Relaxed structures from a DFT study of an O vacancy near the interface of monoclinic HfO2(001) on amorphous SiO2

They can include metastable forms and reference structures, such as a clean host or a free molecule. Learned potentials proposed many of the starting structures, and made any amorphous part.

A reaction's end (H2Hf50O177Si39), relaxed in r2SCAN:
268
Lattice="11.4649 0 0 0.1224 11.5557 0 0 0 26.6217" pbc="T T T"
O 10.518 1.83 0.095
O 0.549 4.077 0.05
O 2.899 8.638 0.1
O 7.962 8.836 0.127
O 3.482 11.319 0.107
O 1.187 6.732 0.198
O 6.163 4.171 0.31
O 2.794 2.294 0.51
O 9.666 5.293 0.537
O 0.609 9.312 0.511
O 7.469 0.281 0.561
Hf 5.707 11.409 0.705
O 5.468 7.046 0.765
Hf 3.563 6.779 0.966
Hf 10.02 9.012 0.979
Hf 0.797 2.232 1.221
Hf 7.777 4.489 1.244
Hf 9.133 0.784 1.377
Hf 4.745 3.187 1.392
Hf 0.152 5.584 1.581
Hf 2.436 10.093 1.561
Hf 6.848 7.992 1.698
O 1.223 0.314 1.778
O 8.335 2.686 1.804
O 3.635 4.893 1.759
O 10.658 7.355 2.005
O 5.937 9.764 1.96
O 5.488 1.437 2.364
O 10.152 10.695 2.388
O 0.93 3.774 2.542
O 7.765 6.165 2.461
O 3.327 8.357 2.584
O 10.833 1.744 2.737
O 8.647 8.668 2.735
O 6.32 4.005 2.83
O 1.706 6.275 2.815
O 3.885 10.949 2.802
O 8.111 0.528 3.218
O 3.561 2.842 3.237
O 10.344 5.12 3.229
O 1.264 9.728 3.267
O 5.905 7.568 3.51
Hf 0.242 0.004 3.648
Hf 7.168 2.276 3.694
Hf 2.638 4.61 3.699
Hf 9.518 6.975 3.72
Hf 4.873 9.342 3.785
Hf 4 1.043 4.043
Hf 1.799 7.929 4.132
Hf 8.716 10.322 4.089
Hf 10.874 3.358 4.152
Hf 6.336 5.676 4.179
O 1.962 0.767 4.423
O 8.872 3.034 4.508
O 4.335 5.382 4.479
O 11.252 7.558 4.571
O 6.729 9.918 4.578
O 5.885 1.292 5.04
O 10.572 10.561 5.028
O 1.325 3.632 5.101
O 8.229 5.968 5.117
O 3.672 8.232 5.174
O 11.177 1.483 5.333
O 6.619 3.77 5.388
O 2.078 6.073 5.417
O 8.984 8.41 5.391
O 4.424 10.71 5.377
O 8.312 11.479 5.816
O 3.612 2.045 5.906
O 10.505 4.412 5.941
O 1.394 8.983 5.918
O 5.976 6.531 6.072
Hf 1.614 1.729 6.292
Hf 8.487 4.094 6.346
Hf 6.381 10.903 6.344
Hf 3.939 6.333 6.385
Hf 10.881 8.613 6.356
Hf 9.917 0.46 6.692
Hf 5.336 2.731 6.712
Hf 3.135 9.642 6.747
Hf 0.784 5.056 6.785
Hf 7.669 7.453 6.791
H 6.054 8.745 6.873
O 4.363 4.511 7.141
O 2.183 11.441 7.058
O 9.012 2.298 7.161
O 11.357 6.856 7.246
H 7.673 9.701 7.29
O 10.869 10.296 7.608
O 6.229 1.05 7.661
O 1.661 3.346 7.714
O 8.534 5.715 7.74
O 3.958 7.922 7.803
O 0.122 1.287 7.944
O 7.02 3.648 7.994
O 4.887 10.477 7.96
O 2.439 5.892 8.056
O 9.404 8.161 8.057
O 8.837 0.128 8.5
O 4.287 2.418 8.545
O 2 9.289 8.508
O 11.13 4.686 8.602
O 6.691 7.109 8.676
Hf 7.909 1.9 8.9
Hf 1.077 11.098 8.874
Hf 3.321 4.195 8.979
Hf 5.578 8.765 9.006
Hf 10.227 6.504 9.074
Hf 4.709 0.592 9.293
Hf 9.307 9.859 9.29
Hf 0.153 2.888 9.368
Hf 7.096 5.228 9.415
Hf 2.46 7.54 9.462
O 2.711 0.22 9.68
O 7.338 9.512 9.734
O 5.094 4.918 9.848
O 9.636 2.418 9.895
O 0.518 7.079 9.938
O 11.201 10.117 10.16
O 6.585 0.838 10.254
O 2.014 3.162 10.303
O 8.951 5.346 10.364
O 4.408 7.73 10.405
O 0.458 0.972 10.53
O 7.313 3.303 10.53
O 5.101 10.225 10.55
O 2.832 5.585 10.65
O 9.672 7.868 10.759
O 4.31 1.613 11.075
O 2.084 8.852 11.113
O 8.933 10.95 11.105
O 11.245 3.872 11.255
Hf 2.3 1.202 11.526
O 6.71 6.13 11.516
Hf 9.202 3.623 11.588
Hf 4.704 5.899 11.648
Hf 7.039 10.447 11.614
Hf 11.548 8.241 11.718
Hf 6.126 2.188 11.793
Hf 10.72 11.529 11.794
Hf 3.815 9.478 11.935
Hf 1.541 4.584 12.039
Hf 8.405 7.032 12.394
O 7.527 8.764 12.402
O 3.025 11.165 12.398
O 4.996 3.849 12.487
O 1.453 6.865 12.563
O 10.976 9.841 12.691
O 9.627 1.648 12.788
O 2.529 2.879 12.849
O 7.2 0.662 12.881
O 7.602 3.07 13.048
O 3.991 7.706 13.01
O 0.669 0.649 13.119
O 9.35 4.951 13.078
O 5.453 10.495 13.105
O 10.483 7.084 13.212
O 3.276 5.383 13.285
Si 3.986 3.09 13.547
O 4.771 1.588 13.614
Si 8.243 1.699 13.646
Si 2.698 6.875 13.594
O 0.466 4.777 13.667
Si 10.579 5.584 13.951
O 1.575 9.809 14.247
Si 5.021 0.038 14.253
O 8.07 6.922 14.377
Si 0.812 11.284 14.439
O 10.771 11.031 15.041
O 3.88 3.515 15.057
O 2.269 7.396 15.07
O 3.921 11.006 15.093
O 8.197 1.673 15.27
O 6.126 0.245 15.401
O 10.384 5.373 15.549
Si 1.571 8.79 15.527
O 8.919 9.142 15.547
O 1.513 0.413 15.682
Si 8.218 7.677 15.775
O 11.482 8.636 15.926
Si 10.323 9.787 15.991
Si 6.886 1.387 16.237
Si 2.876 11.116 16.303
O 5.997 2.744 16.429
O 6.756 7.843 16.423
Si 4.602 3.587 16.487
O 2.393 9.598 16.681
O 4.78 5.164 16.774
O 9.049 6.936 16.988
Si 10.256 5.869 17.081
O 3.528 2.972 17.515
O 10.23 10.337 17.492
O 3.392 0.318 17.566
O 0.172 6.568 17.558
O 7.206 0.789 17.704
O 4.564 7.719 17.665
Si 6.076 8.325 17.789
Si 4.209 6.152 17.931
O 6.315 9.913 17.858
O 2.632 5.979 18.125
O 10.008 4.713 18.235
Si 3.07 1.693 18.372
O 1.495 1.718 18.695
Si 7.03 11.086 18.713
Si 1.215 6.373 18.77
Si 10.064 10.587 19.066
O 6.653 7.715 19.193
O 4.992 5.669 19.261
O 8.466 10.685 19.37
O 10.737 0.379 19.45
O 1.355 7.731 19.617
O 3.975 1.732 19.693
Si 10.714 4.397 19.695
O 0.661 5.193 19.725
Si 0.379 1.479 19.85
O 10.757 9.382 19.906
O 5.945 11.385 19.872
O 11.011 2.845 19.987
Si 6.153 6.447 20.063
O 7.401 5.475 20.331
O 1.821 10.147 20.449
Si 0.741 8.927 20.486
Si 4.821 0.792 20.689
O 9.811 4.879 20.951
O 1.182 1.02 21.206
O 5.843 1.722 21.512
O 5.479 6.835 21.496
O 3.679 0.004 21.565
Si 8.339 5.025 21.568
Si 2.195 11.254 21.588
O 5.229 4.203 21.984
O 0.568 8.481 22.041
O 7.758 3.6 22.147
Si 6.255 3.008 22.374
Si 5.044 5.705 22.573
O 8.306 6.192 22.717
O 1.71 10.619 23.023
O 3.553 5.84 23.115
Si 0.754 9.33 23.406
O 6.075 2.481 23.905
O 6.009 5.818 23.868
O 10.774 9.788 23.947
Si 7.398 6.594 24.017
O 10.148 0.684 24.324
O 7.119 8.156 24.28
O 11.274 2.965 24.409
O 1.714 4.696 24.361
O 8.28 10.404 24.509
O 3.554 1.416 24.592
Si 3.228 5.177 24.567
O 1.357 8.409 24.592
O 10.705 5.477 24.755
Si 9.814 10.752 24.8
Si 4.823 2.428 24.905
O 4.142 3.881 24.928
Si 0.343 4.348 25.062
Si 11.12 1.591 25.198
O 8.147 6.012 25.338
Si 7.282 9.404 25.317
O 1.15 1.039 25.666
O 3.473 6.214 25.725
Si 9.698 6.204 25.785
O 5.944 10.171 25.754
Si 2.782 1.081 25.983
O 10.155 7.715 26.003
Si 1.4 8.217 26.192
O 5.233 1.833 26.377
O 9.99 10.757 26.417

A reaction's end (H2Hf50O177Si39), relaxed in r2SCAN under constraints:
268
Lattice="11.4649 0 0 0.1224 11.5557 0 0 0 26.6217" pbc="T T T"
O 10.512 1.827 0.095
O 0.541 4.071 0.053
O 2.893 8.622 0.114
O 7.936 8.825 0.12
O 3.462 11.299 0.096
O 1.173 6.722 0.191
O 6.138 4.145 0.289
O 2.788 2.274 0.509
O 9.659 5.288 0.541
O 0.599 9.304 0.511
O 7.46 0.219 0.656
Hf 5.68 11.383 0.706
O 5.45 6.951 0.854
Hf 3.527 6.755 0.992
Hf 10.007 9.012 0.97
Hf 0.794 2.225 1.221
Hf 7.749 4.492 1.22
Hf 9.137 0.794 1.395
Hf 4.729 3.173 1.387
Hf 0.14 5.577 1.581
Hf 2.432 10.083 1.569
O 3.586 4.854 1.742
Hf 6.832 7.978 1.693
O 1.21 0.305 1.778
O 8.314 2.693 1.782
O 5.827 9.688 1.881
O 10.643 7.352 1.996
O 5.49 1.432 2.375
O 10.146 10.689 2.389
O 0.92 3.768 2.543
O 7.766 6.15 2.463
O 3.316 8.346 2.598
O 10.831 1.746 2.736
O 8.63 8.671 2.717
O 6.296 4.013 2.808
O 1.703 6.276 2.803
O 3.878 10.953 2.793
O 10.355 5.128 3.244
O 8.209 0.6 3.293
O 3.562 2.838 3.251
O 1.258 9.727 3.277
O 5.971 7.599 3.574
Hf 0.231 0.001 3.652
Hf 7.149 2.29 3.685
Hf 2.623 4.599 3.695
Hf 9.499 6.972 3.703
Hf 4.875 9.333 3.796
Hf 3.995 1.029 4.043
Hf 1.782 7.925 4.136
Hf 8.7 10.321 4.071
Hf 10.866 3.351 4.154
Hf 6.321 5.66 4.171
O 1.949 0.776 4.415
O 4.317 5.415 4.44
O 6.681 10.172 4.36
O 8.859 3.07 4.488
O 11.217 7.575 4.566
O 10.576 10.552 5.042
O 5.888 1.297 5.054
O 1.317 3.622 5.105
O 8.231 5.963 5.119
O 3.645 8.217 5.172
O 11.157 1.471 5.337
O 6.607 3.757 5.365
O 2.058 6.063 5.41
O 8.918 8.437 5.381
O 4.375 10.725 5.363
O 3.605 2.02 5.918
O 1.377 8.961 5.935
O 8.311 11.292 5.92
O 10.499 4.382 5.962
O 5.972 6.397 6.104
H 6.066 8.675 6.209
Hf 1.604 1.723 6.288
Hf 8.477 4.074 6.338
Hf 10.852 8.626 6.347
Hf 6.329 10.917 6.29
Hf 3.931 6.336 6.38
Hf 9.919 0.422 6.708
Hf 5.327 2.728 6.71
Hf 7.646 7.405 6.734
Hf 3.135 9.626 6.746
Hf 0.776 5.056 6.783
O 8.966 2.244 7.122
O 4.316 4.487 7.112
O 2.169 11.432 7.054
O 11.321 6.854 7.228
H 7.238 9.602 7.56
O 10.89 10.282 7.635
O 6.208 1.027 7.657
O 1.653 3.344 7.717
O 8.537 5.691 7.74
O 4.01 7.925 7.792
O 0.112 1.282 7.948
O 4.877 10.443 7.935
O 7.014 3.638 7.98
O 2.439 5.909 8.045
O 9.357 8.191 8.033
O 8.834 0.091 8.529
O 2.023 9.291 8.515
O 4.301 2.427 8.556
O 11.142 4.702 8.613
O 6.672 7.127 8.614
Hf 7.911 1.881 8.895
Hf 1.091 11.1 8.875
Hf 3.325 4.201 8.969
Hf 5.646 8.82 9.029
Hf 10.23 6.52 9.056
Hf 4.721 0.59 9.287
Hf 0.163 2.894 9.365
Hf 7.106 5.241 9.388
Hf 9.338 9.836 9.356
Hf 2.49 7.546 9.455
O 2.724 0.232 9.67
O 5.102 4.945 9.823
O 9.636 2.435 9.867
O 0.528 7.103 9.917
O 7.386 9.449 9.869
O 11.229 10.121 10.185
O 6.602 0.84 10.253
O 2.026 3.176 10.301
O 8.957 5.365 10.352
O 4.439 7.763 10.407
O 0.471 0.983 10.539
O 7.316 3.318 10.512
O 2.845 5.605 10.641
O 5.132 10.254 10.555
O 9.687 7.895 10.751
O 4.325 1.616 11.067
O 2.105 8.85 11.115
O 8.96 10.967 11.147
O 11.254 3.876 11.25
Hf 2.319 1.216 11.523
O 6.724 6.171 11.499
Hf 9.209 3.642 11.568
Hf 4.722 5.919 11.631
Hf 0.106 8.248 11.713
Hf 7.071 10.452 11.673
Hf 6.139 2.199 11.783
Hf 10.751 11.541 11.822
Hf 3.832 9.484 11.927
Hf 1.553 4.595 12.03
Hf 8.418 7.049 12.415
O 3.027 11.167 12.382
O 5.012 3.868 12.465
O 7.587 8.799 12.507
O 1.466 6.87 12.563
O 11.014 9.842 12.701
O 9.644 1.668 12.789
O 2.546 2.896 12.843
O 7.212 0.685 12.892
O 7.615 3.09 13.031
O 4.006 7.714 13.006
O 0.688 0.664 13.149
O 9.365 4.958 13.066
O 5.452 10.511 13.122
O 10.494 7.089 13.21
O 3.293 5.391 13.275
Si 4.004 3.121 13.536
O 4.788 1.615 13.604
Si 8.259 1.726 13.644
Si 2.715 6.881 13.591
O 0.48 4.782 13.66
Si 10.591 5.586 13.947
Si 5.026 0.07 14.258
O 1.6 9.827 14.265
O 8.079 6.889 14.393
Si 0.82 11.291 14.464
O 3.908 3.54 15.049
O 10.773 11.024 15.044
O 2.292 7.403 15.068
O 3.912 11.079 15.099
O 8.209 1.702 15.268
O 6.139 0.266 15.401
O 10.395 5.366 15.544
Si 1.601 8.799 15.536
O 8.945 9.112 15.547
O 1.494 0.41 15.73
Si 8.23 7.656 15.786
O 11.515 8.643 15.944
Si 10.337 9.775 15.997
Si 6.902 1.406 16.237
Si 2.882 11.133 16.325
O 6.013 2.762 16.435
O 6.771 7.838 16.437
Si 4.617 3.601 16.486
O 2.436 9.599 16.686
O 4.791 5.177 16.782
O 9.056 6.914 16.999
Si 10.267 5.851 17.082
O 3.539 2.976 17.503
O 10.224 10.326 17.496
O 3.394 0.323 17.597
O 0.183 6.552 17.554
O 7.225 0.8 17.7
O 4.577 7.729 17.675
Si 6.091 8.331 17.799
Si 4.219 6.162 17.94
O 6.34 9.918 17.856
O 2.642 5.986 18.134
O 10.021 4.696 18.237
Si 3.081 1.713 18.382
O 1.507 1.753 18.708
Si 7.044 11.1 18.711
Si 1.22 6.37 18.773
Si 10.072 10.595 19.068
O 6.659 7.726 19.21
O 5.001 5.676 19.268
O 10.759 0.384 19.432
O 8.476 10.706 19.379
O 1.347 7.732 19.614
O 3.989 1.761 19.701
Si 10.719 4.394 19.704
O 0.668 5.19 19.731
Si 0.389 1.485 19.855
O 10.76 9.393 19.917
O 5.948 11.4 19.857
O 11.011 2.844 20.01
Si 6.158 6.455 20.076
O 7.405 5.482 20.344
O 1.83 10.143 20.449
Si 0.744 8.929 20.489
Si 4.83 0.803 20.686
O 9.813 4.885 20.956
O 1.189 1.015 21.208
O 5.857 1.718 21.52
O 5.478 6.834 21.509
O 3.688 0.007 21.554
Si 8.343 5.027 21.578
Si 2.206 11.252 21.587
O 5.227 4.197 21.984
O 0.576 8.48 22.043
O 7.759 3.603 22.158
Si 6.257 3.008 22.382
Si 5.04 5.698 22.579
O 8.311 6.189 22.732
O 1.726 10.615 23.023
O 3.552 5.834 23.126
Si 0.765 9.33 23.407
O 6.07 2.482 23.912
O 6.008 5.801 23.873
O 10.787 9.796 23.947
Si 7.391 6.587 24.025
O 10.135 0.686 24.323
O 7.101 8.148 24.279
O 11.274 2.963 24.408
O 1.706 4.711 24.371
O 8.287 10.389 24.497
O 3.547 1.405 24.589
Si 3.226 5.176 24.582
O 1.363 8.408 24.595
O 10.689 5.468 24.758
Si 9.815 10.749 24.796
Si 4.815 2.417 24.91
O 4.125 3.868 24.937
Si 0.336 4.347 25.066
Si 11.112 1.589 25.197
Si 7.274 9.404 25.306
O 8.131 6.006 25.355
O 1.14 1.03 25.66
O 3.479 6.212 25.738
O 5.946 10.197 25.723
Si 9.687 6.199 25.789
Si 2.771 1.065 25.976
O 10.137 7.713 25.996
Si 1.396 8.211 26.195
O 5.226 1.807 26.377
O 9.982 10.755 26.414

A reaction's end (H2Hf50O177Si39), relaxed in r2SCAN:
268
Lattice="11.4649 0 0 0.1224 11.5557 0 0 0 26.6217" pbc="T T T"
O 0.528 4.066 0.046
O 10.48 1.822 0.101
O 2.87 8.631 0.087
O 7.934 8.83 0.12
O 3.439 11.306 0.085
O 1.161 6.72 0.196
O 6.139 4.153 0.296
O 2.769 2.28 0.512
O 9.644 5.279 0.532
O 0.578 9.298 0.508
O 7.44 0.242 0.628
O 5.446 7.017 0.749
Hf 5.665 11.393 0.705
Hf 3.537 6.772 0.951
Hf 9.988 9.009 0.978
Hf 0.77 2.217 1.218
Hf 7.751 4.475 1.231
Hf 9.113 0.772 1.405
Hf 4.716 3.182 1.387
Hf 2.4 10.086 1.548
Hf 0.13 5.567 1.577
O 3.602 4.887 1.746
Hf 6.818 7.975 1.681
O 1.179 0.299 1.771
O 8.296 2.671 1.808
O 5.88 9.729 1.92
O 10.624 7.339 1.994
O 5.471 1.435 2.372
O 10.12 10.678 2.398
O 0.908 3.757 2.538
O 7.739 6.148 2.453
O 3.286 8.347 2.565
O 10.803 1.734 2.737
O 8.61 8.655 2.732
O 6.285 4.005 2.813
O 1.67 6.262 2.815
O 3.863 10.958 2.761
O 3.547 2.845 3.237
O 10.325 5.103 3.229
O 8.126 0.538 3.299
O 1.241 9.727 3.271
O 5.878 7.562 3.493
Hf 7.127 2.277 3.688
Hf 2.613 4.606 3.696
Hf 9.494 6.955 3.699
Hf 0.325 11.546 3.654
Hf 4.839 9.345 3.759
Hf 3.968 1.034 4.038
Hf 1.764 7.922 4.125
Hf 8.647 10.285 4.112
Hf 10.857 3.339 4.151
Hf 6.302 5.668 4.156
O 1.929 0.786 4.397
O 8.85 3.021 4.495
O 4.312 5.382 4.468
O 6.654 9.977 4.523
O 11.209 7.556 4.557
O 10.535 10.533 5.042
O 5.87 1.285 5.054
O 1.303 3.629 5.096
O 8.223 5.899 5.105
O 3.643 8.232 5.154
O 11.142 1.454 5.336
O 4.353 10.719 5.334
O 6.593 3.762 5.372
O 2.055 6.073 5.412
O 8.918 8.368 5.388
O 3.588 2.036 5.908
O 1.349 8.953 5.913
O 10.494 4.363 5.962
O 5.963 6.562 6.037
O 8.283 11.241 5.973
Hf 1.583 1.733 6.286
Hf 8.477 4.019 6.335
Hf 10.84 8.623 6.343
Hf 3.919 6.365 6.378
Hf 6.28 10.971 6.357
Hf 9.909 0.402 6.724
Hf 5.302 2.759 6.716
Hf 3.1 9.646 6.73
Hf 0.767 5.063 6.786
Hf 7.731 7.249 6.75
H 6.396 8.852 6.857
O 2.109 11.435 7.02
O 8.953 2.212 7.118
O 4.362 4.543 7.135
O 11.294 6.857 7.229
O 10.885 10.267 7.639
O 6.187 1.097 7.663
O 1.653 3.358 7.707
O 8.586 5.641 7.743
O 4.016 7.953 7.766
O 0.101 1.297 7.95
O 4.708 10.507 7.894
O 7.026 3.647 7.988
O 2.44 5.927 8.034
O 9.307 8.203 8.03
H 6.996 10.309 8.009
O 2 9.298 8.497
O 8.879 0.109 8.569
O 4.276 2.452 8.551
O 11.161 4.718 8.626
O 6.685 7.077 8.603
Hf 7.915 1.886 8.914
Hf 5.749 8.889 8.899
Hf 1.089 11.11 8.873
Hf 3.33 4.226 8.976
Hf 10.253 6.53 9.083
Hf 4.722 0.602 9.28
Hf 0.172 2.903 9.373
Hf 7.112 5.235 9.418
Hf 2.531 7.572 9.441
Hf 9.353 9.835 9.383
O 2.715 0.261 9.65
O 5.113 4.938 9.843
O 9.644 2.464 9.864
O 0.552 7.113 9.911
O 7.455 9.297 9.952
O 6.617 0.85 10.248
O 11.245 10.126 10.192
O 2.035 3.194 10.3
O 8.974 5.375 10.366
O 4.471 7.79 10.374
O 0.472 0.996 10.543
O 7.329 3.321 10.527
O 5.192 10.273 10.486
O 2.856 5.627 10.635
O 9.726 7.894 10.763
O 4.334 1.622 11.06
O 2.129 8.854 11.094
O 8.971 10.973 11.151
O 11.269 3.882 11.261
Hf 2.329 1.219 11.52
O 6.742 6.183 11.514
Hf 9.223 3.649 11.582
Hf 4.737 5.953 11.622
Hf 0.137 8.256 11.713
Hf 7.097 10.424 11.672
Hf 6.148 2.195 11.787
Hf 10.766 11.547 11.831
Hf 3.88 9.478 11.86
Hf 1.571 4.608 12.031
O 3.038 11.148 12.329
Hf 8.438 7.062 12.434
O 5.029 3.87 12.471
O 1.486 6.885 12.566
O 7.646 8.824 12.588
O 11.033 9.847 12.703
O 9.657 1.663 12.797
O 2.558 2.904 12.835
O 7.222 0.677 12.89
O 7.63 3.084 13.038
O 4.025 7.737 12.985
O 0.712 0.668 13.149
O 9.386 4.96 13.08
O 5.457 10.509 13.088
O 10.514 7.096 13.219
O 3.32 5.411 13.271
Si 4.016 3.121 13.531
O 4.797 1.609 13.594
Si 8.267 1.717 13.646
Si 2.741 6.901 13.586
O 0.504 4.795 13.665
Si 10.613 5.593 13.956
Si 5.037 0.061 14.237
O 1.612 9.833 14.266
O 8.101 6.872 14.409
Si 0.835 11.295 14.465
O 3.895 3.522 15.048
O 10.786 11.027 15.041
O 2.321 7.416 15.065
O 3.918 11.072 15.073
O 8.211 1.689 15.271
O 6.146 0.247 15.386
Si 1.621 8.806 15.535
O 10.421 5.373 15.554
O 8.964 9.105 15.557
O 1.51 0.415 15.73
Si 8.245 7.652 15.794
O 11.537 8.649 15.952
Si 10.355 9.778 15.997
Si 6.898 1.389 16.23
Si 2.904 11.136 16.312
O 6.003 2.743 16.425
O 6.782 7.838 16.434
Si 4.612 3.59 16.481
O 2.46 9.605 16.685
O 4.79 5.167 16.767
O 9.063 6.908 17.012
Si 10.28 5.852 17.091
O 3.539 2.981 17.515
O 10.241 10.345 17.491
O 3.428 0.331 17.576
O 0.188 6.562 17.572
O 7.215 0.788 17.696
O 4.581 7.715 17.667
Si 6.093 8.321 17.795
Si 4.223 6.149 17.93
O 6.33 9.909 17.859
O 2.646 5.977 18.135
O 10.034 4.694 18.243
Si 3.091 1.703 18.38
O 1.516 1.717 18.707
Si 7.042 11.088 18.71
Si 1.231 6.37 18.782
Si 10.076 10.593 19.064
O 6.662 7.713 19.204
O 5.009 5.657 19.254
O 8.478 10.693 19.37
O 10.754 0.38 19.454
O 1.371 7.73 19.625
O 3.993 1.746 19.703
Si 10.729 4.393 19.71
O 0.673 5.196 19.745
Si 0.398 1.476 19.86
O 10.766 9.382 19.898
O 5.953 11.387 19.865
O 11.033 2.843 20.007
Si 6.16 6.44 20.066
O 7.406 5.468 20.339
Si 0.746 8.927 20.485
O 1.829 10.145 20.454
Si 4.833 0.79 20.691
O 9.815 4.872 20.961
O 1.196 1.016 21.217
O 5.86 1.707 21.523
O 5.471 6.821 21.495
Si 8.342 5.019 21.578
Si 2.206 11.248 21.595
O 3.813 11.554 21.564
O 5.227 4.186 21.98
O 0.559 8.484 22.038
O 7.758 3.597 22.164
Si 6.257 2.999 22.382
Si 5.032 5.688 22.567
O 8.299 6.188 22.725
O 1.716 10.61 23.028
O 3.537 5.814 23.103
Si 0.746 9.329 23.404
O 6.06 2.478 23.914
O 5.993 5.805 23.865
O 10.769 9.798 23.947
Si 7.379 6.587 24.017
O 10.112 0.684 24.326
O 7.091 8.148 24.278
O 11.226 2.967 24.41
O 1.694 4.672 24.353
O 8.265 10.391 24.502
O 3.528 1.416 24.587
Si 3.206 5.163 24.559
O 1.331 8.394 24.587
O 10.69 5.481 24.755
Si 9.795 10.747 24.8
Si 4.803 2.42 24.907
O 4.123 3.875 24.939
Si 0.319 4.342 25.059
Si 11.079 1.594 25.201
O 8.123 6.005 25.343
Si 7.259 9.4 25.31
O 1.116 1.051 25.664
O 3.438 6.213 25.707
O 5.927 10.182 25.739
Si 9.676 6.199 25.784
Si 2.751 1.076 25.973
O 10.127 7.711 26.001
Si 1.371 8.205 26.187
O 5.209 1.816 26.378
O 9.964 10.751 26.419
